Relaxed structures from a DFT study of gaseous Ga(O)Me; name: methyloxogallium

They can include metastable forms and fragments. An ion may have rearranged or come apart. Learned potentials proposed many of the starting structures.

The neutral form of Ga(O)Me (1 C, 1 Ga, 3 H and 1 O atoms, singlet), relaxed in ωB97X-D3(BJ):
6
pbc="F F F"
Ga -0.451 -0.611 0.92
O -1.069 -1.453 2.185
C 0.275 0.373 -0.561
H -0.268 0.125 -1.475
H 1.328 0.122 -0.694
H 0.185 1.445 -0.375

The cation of Ga(O)Me (1 C, 1 Ga, 3 H and 1 O atoms, charge +1, doublet), relaxed in ωB97X-D3(BJ):
6
pbc="F F F"
Ga -0.47 -0.73 0.748
O -1.195 -1.849 1.9
C 0.312 0.481 -0.495
H -0.181 0.345 -1.46
H 1.378 0.257 -0.568
H 0.156 1.496 -0.124

The anion of Ga(O)Me (1 C, 1 Ga, 3 H and 1 O atoms, charge -1, doublet), relaxed in ωB97X-D3(BJ):
6
pbc="F F F"
Ga -0.12 -0.359 1.355
O -1.299 -1.549 1.719
C 0.297 0.376 -0.515
H -0.367 -0.096 -1.247
H 1.339 0.167 -0.777
H 0.15 1.461 -0.535
